Relaxed surfaces of GeInTi4Cr2 (P-4m2)

Miller indices refer to the conventional cell with roughly a = 4.5 Å, c = 6.4 Å. A slab's termination, or an adsorbate's site, needn't be the most stable one. Unless it was free, the lattice is the bulk crystal's, which may come from another functional.

A (100) slab (6 Cr, 3 Ge, 3 In and 12 Ti atoms, net moment 2.8 μB), relaxed in r2SCAN with the first 8 atoms held:
24
Lattice="4.5159 0 0 0 6.4379 0 0 0 25.9897" pbc="T T F"
Ge 0 0 11.866
Ti 2.258 1.537 11.866
Ti 0 3.219 11.866
Cr 2.258 4.922 11.866
Ti 2.258 0 14.124
Cr 0 1.516 14.124
In 2.258 3.219 14.124
Ti 0 4.901 14.124
Ti 2.258 1.567 7.258
Ge 0 0.06 7.422
Ti 0 3.219 7.427
Cr 2.258 4.974 7.443
Ti 2.258 0.05 9.593
In 2.258 3.203 9.606
Ti 0 4.894 9.609
Cr 0 1.573 9.662
Ge 0 6.414 16.327
Ti 2.258 1.56 16.44
Ti 0 3.304 16.367
Cr 2.258 4.94 16.401
Cr 0 1.59 18.397
Ti 2.258 0.073 18.623
Ti 0 4.931 18.612
In 2.258 3.252 18.79

A (112) slab (10 Cr, 5 Ge, 5 In and 20 Ti atoms, net moment 4.9 μB), relaxed in r2SCAN:
40
Lattice="6.3864 0 0 0 9.0682 0 0 0 23.8992" pbc="T T F"
In 3.157 2.334 7.233
Ti 1.663 8.984 7.332
Ti 1.53 4.665 7.424
Ti 6.382 2.303 7.475
Ge 3.211 6.796 7.528
Ti 6.323 6.847 7.468
Cr 4.7 9.04 7.517
Cr 4.798 4.617 7.639
Ti 3.167 0.016 9.685
In 0.041 0.065 9.688
Cr 1.619 2.369 9.736
Ti 4.77 2.36 9.659
Ge 0.055 4.544 9.73
Ti 3.147 4.601 9.665
Cr 1.544 6.779 9.656
Ti 4.861 6.783 9.665
Ge 3.256 2.322 11.95
Ti 6.369 2.322 11.95
Ti 1.642 4.51 11.91
Cr 4.809 4.531 11.883
Ti 0.034 6.856 11.95
In 3.207 6.856 11.95
Ti 1.642 0.133 11.989
Cr 4.809 0.113 12.016
Ti 3.147 0.043 14.234
Ge 0.055 0.099 14.169
Cr 1.619 2.274 14.163
Ti 4.77 2.284 14.24
In 0.041 4.579 14.211
Ti 3.167 4.627 14.214
Cr 1.544 6.933 14.244
Ti 4.861 6.929 14.235
Cr 4.798 0.026 16.26
Ti 6.382 2.34 16.424
Cr 4.7 4.672 16.382
Ge 3.211 6.916 16.372
Ti 6.323 6.865 16.431
Ti 1.53 9.046 16.475
Ti 1.663 4.727 16.567
In 3.157 2.309 16.666

A (001) slab (4 Cr, 2 Ge, 2 In and 8 Ti atoms, net moment 3.2 μB), relaxed in r2SCAN with the first 8 atoms held:
16
Lattice="4.5159 0 0 0 4.5159 0 0 0 25.8938" pbc="T T F"
Cr 2.258 0 10.403
Ti 0 2.258 10.424
Ti 0 0 12.106
In 2.258 2.258 12.106
Ti 2.258 0 13.788
Cr 0 2.258 13.809
Ge 0 0 15.325
Ti 2.258 2.258 15.325
Ti 2.258 0 7.324
Cr 0 2.258 7.416
Ge 0 0 8.898
Ti 2.258 2.258 8.863
Cr 2.258 0 16.819
Ti 0 2.258 16.95
Ti 0 0 18.492
In 2.258 2.258 18.655

A (101) slab (6 Cr, 3 Ge, 3 In and 12 Ti atoms, net moment 3.7 μB), relaxed in r2SCAN with the first 8 atoms held:
24
Lattice="4.5159 0 0 0 7.8638 0 0 0 24.9084" pbc="T T F"
Ti 0 0.042 11.047
Ti 2.258 3.974 11.047
Cr 0 5.215 11.918
Cr 2.258 1.436 12.025
Ge 0 2.677 12.896
In 2.258 6.609 12.896
Ti 2.258 3.936 13.778
Ti 0 0.122 13.861
Ti 2.258 6.085 7.428
Ti 0 3.116 7.498
Cr 0 7.687 8.307
Cr 2.258 4.045 8.654
In 2.258 1.326 8.837
Ge 0 5.246 9.243
Ti 2.258 6.566 9.988
Ti 0 2.663 10.057
Ti 2.258 1.38 14.808
Ti 0 5.321 14.783
Cr 0 2.675 15.633
Cr 2.258 6.691 15.794
Ge 0 0.18 16.497
In 2.258 3.98 16.731
Ti 2.258 1.151 17.388
Ti 0 5.602 17.359

A (110) slab (8 Cr, 4 Ge, 4 In and 16 Ti atoms, net moment 4.6 μB), relaxed in r2SCAN with the first 16 atoms held:
32
Lattice="6.4379 0 0 0 6.3864 0 0 0 25.8762" pbc="T T F"
Ti 1.537 1.597 10.543
Cr 4.922 1.597 10.543
Cr 1.516 4.79 10.543
Ti 4.901 4.79 10.543
Ge 0 0 12.14
Ti 3.219 0 12.14
Ti 0 3.193 12.14
In 3.219 3.193 12.14
Cr 1.516 1.597 13.736
Ti 4.901 1.597 13.736
Ti 1.537 4.79 13.736
Cr 4.922 4.79 13.736
Ti 0 0 15.333
In 3.219 0 15.333
Ge 0 3.193 15.333
Ti 3.219 3.193 15.333
Ti 4.978 1.77 7.304
Ti 1.46 4.617 7.304
Cr 1.468 1.729 7.424
Cr 4.97 4.658 7.424
Ti 0 0 8.914
In 3.219 0 8.855
Ti 3.219 3.193 8.949
Ge 0 3.193 9.063
Cr 4.883 1.649 16.894
Cr 1.555 4.738 16.894
Ti 1.557 1.637 17.026
Ti 4.881 4.749 17.026
Ge 0 0 18.316
Ti 3.219 0 18.499
Ti 0 3.193 18.582
In 3.219 3.193 18.675

A (111) slab (8 Cr, 4 Ge, 4 In and 16 Ti atoms, net moment 5 μB), relaxed in r2SCAN with the first 12 atoms held:
32
Lattice="6.3864 0 0 3.1932 7.1863 0 0 0 25.3952" pbc="T T F"
Ti 1.597 2.262 10.958
Cr 4.79 2.281 10.967
In 3.193 0.046 11.641
Ti 6.386 0.046 11.641
Ti 4.79 5.016 12.324
Cr 7.983 4.997 12.315
Ti 3.193 2.93 13.071
Ge 6.386 2.93 13.071
Ti 4.79 0.843 13.819
Cr 1.597 0.862 13.828
In 3.193 5.813 14.502
Ti 6.386 5.813 14.502
Ti 3.446 6.036 7.415
Ge 6.251 5.779 7.631
Ti 4.649 3.757 8.107
Cr 8.061 3.817 8.208
Ti 3.085 1.301 8.711
In 6.375 1.546 8.654
Ti 8.025 6.478 9.409
Cr 4.657 6.46 9.621
Ti 6.332 4.36 10.209
Ge 3.193 4.369 10.301
Cr 4.798 3.587 15.192
Ti 7.928 3.64 15.244
Ge 3.174 1.521 15.799
Ti 6.382 1.495 15.919
Cr 7.927 6.594 16.672
Ti 4.881 6.625 16.769
Ti 3.195 4.25 17.298
In 6.322 4.319 17.605
Cr 1.649 2.091 17.865
Ti 4.607 1.972 17.95

A (113) slab (24 Cr, 12 Ge, 12 In and 48 Ti atoms, net moment 12.7 μB), relaxed in r2SCAN with the first 36 atoms held:
96
Lattice="6.3864 0 0 0 23.0837 0 0 0 25.3867" pbc="T T F"
Ti 0 5.386 10.912
In 3.193 5.386 10.912
In 0 16.928 10.912
Ti 3.193 16.928 10.912
Ti 1.597 7.65 11.418
Cr 4.79 7.661 11.435
Cr 1.597 19.203 11.435
Ti 4.79 19.192 11.418
Ti 0 9.832 11.803
Ge 3.193 9.832 11.803
Ge 0 21.374 11.803
Ti 3.193 21.374 11.803
Cr 1.597 0.461 12.171
Ti 4.79 0.473 12.188
Ti 1.597 12.015 12.188
Cr 4.79 12.003 12.171
In 0 2.736 12.693
Ti 3.193 2.736 12.693
Ti 0 14.278 12.693
In 3.193 14.278 12.693
Cr 1.597 5.011 13.216
Ti 4.79 4.999 13.199
Ti 1.597 16.541 13.199
Cr 4.79 16.553 13.216
Ge 0 7.182 13.584
Ti 3.193 7.182 13.584
Ti 0 18.724 13.584
Ge 3.193 18.724 13.584
Cr 1.597 9.353 13.952
Ti 4.79 9.364 13.969
Ti 1.597 20.906 13.969
Cr 4.79 20.895 13.952
Ti 0 0.086 14.474
In 3.193 0.086 14.474
In 0 11.628 14.474
Ti 3.193 11.628 14.474
In 6.349 22.222 7.317
Ti 3.234 22.203 7.536
Ti 4.715 1.385 7.843
Cr 1.612 1.344 8.009
Ti 1.531 12.683 7.953
Cr 4.76 12.928 8.075
Ge 6.363 3.509 8.333
Ti 3.148 3.598 8.261
Ti 0.096 14.941 8.301
Ge 3.041 14.978 8.278
Ti 4.851 5.729 8.603
Ti 1.625 17.22 8.583
Cr 1.499 5.718 8.741
Cr 4.695 17.139 8.688
In 6.384 8.111 9
In 3.201 19.554 9.015
Ti 6.359 19.579 9.14
Ti 3.161 8.041 9.223
Ti 4.73 10.338 9.531
Ti 1.566 21.807 9.616
Cr 1.652 10.356 9.68
Cr 4.782 21.843 9.686
Ti 6.326 0.967 10.039
Ge 3.211 0.886 10.067
Ti 3.176 12.531 10.066
Ge 6.38 12.465 10.118
Ti 1.647 3.098 10.413
Cr 4.716 3.104 10.434
Ti 4.791 14.682 10.389
Cr 1.535 14.639 10.467
Cr 4.729 2.375 14.92
Ti 1.598 2.332 14.997
Cr 1.523 13.911 14.952
Ti 4.84 13.916 14.973
Ge 3.187 4.549 15.269
Ti 6.369 4.483 15.32
Ti 3.133 16.047 15.347
Ge 0.018 16.128 15.32
Cr 4.845 6.658 15.707
Cr 1.589 18.255 15.7
Ti 4.76 18.291 15.771
Ti 1.537 6.676 15.856
Ti 6.354 8.973 16.163
Ti 3.166 20.519 16.247
In 3.191 8.903 16.386
In 0.008 20.543 16.372
Cr 4.692 11.296 16.646
Cr 1.501 22.958 16.698
Ti 1.658 11.285 16.783
Ti 4.818 22.878 16.804
Ge 6.234 2.036 17.108
Ti 3.289 2.073 17.086
Ti 6.341 13.416 17.126
Ge 3.17 13.505 17.054
Cr 1.566 4.086 17.312
Ti 4.724 4.331 17.434
Cr 4.806 15.67 17.378
Ti 1.522 15.629 17.544
Ti 0.04 17.894 17.851
In 3.156 17.876 18.07

A (210) slab (12 Cr, 6 Ge, 6 In and 24 Ti atoms, net moment 7.2 μB), relaxed in r2SCAN with the first 20 atoms held:
48
Lattice="6.4379 0 0 0 10.0978 0 0 0 26.8173" pbc="T T F"
Ge 0 2.02 11.389
Ti 3.219 2.02 11.389
Cr 1.516 7.068 11.389
Ti 4.901 7.068 11.389
Ti 1.537 0 12.399
Cr 4.922 0 12.399
Ti 0 5.049 12.399
In 3.219 5.049 12.399
Cr 1.516 3.029 13.409
Ti 4.901 3.029 13.409
Ge 0 8.078 13.409
Ti 3.219 8.078 13.409
Ti 0 1.01 14.418
In 3.219 1.01 14.418
Ti 1.537 6.059 14.418
Cr 4.922 6.059 14.418
Ge 0 4.039 15.428
Ti 3.219 4.039 15.428
Cr 1.516 9.088 15.428
Ti 4.901 9.088 15.428
Ti 2.917 0.209 7.52
Ge 0.149 0.02 7.624
In 3.256 3.114 8.212
Ti 0.036 2.962 8.259
Ti 1.552 8.017 8.336
Cr 4.913 8.148 8.404
Ti 4.902 1.083 9.308
Ti 3.334 5.962 9.338
Ge 6.391 6.054 9.37
Cr 1.598 1.11 9.541
Ti 1.531 4.03 10.257
Cr 4.945 3.998 10.39
Ti 0.048 9.093 10.39
In 3.216 9.101 10.377
Ti 0.01 7.078 16.436
Cr 4.905 2.042 16.457
Ti 1.583 2.092 16.487
In 3.204 7.049 16.477
Ge 0.04 0.032 17.298
Cr 1.509 4.982 17.435
Ti 3.204 10.072 17.399
Ti 4.907 5.019 17.551
Cr 4.973 8.179 18.374
Ti 0.011 2.855 18.487
Ti 1.455 8.129 18.534
In 3.259 2.961 18.691
Cr 1.564 0.732 19.288
Ti 4.985 0.706 19.365
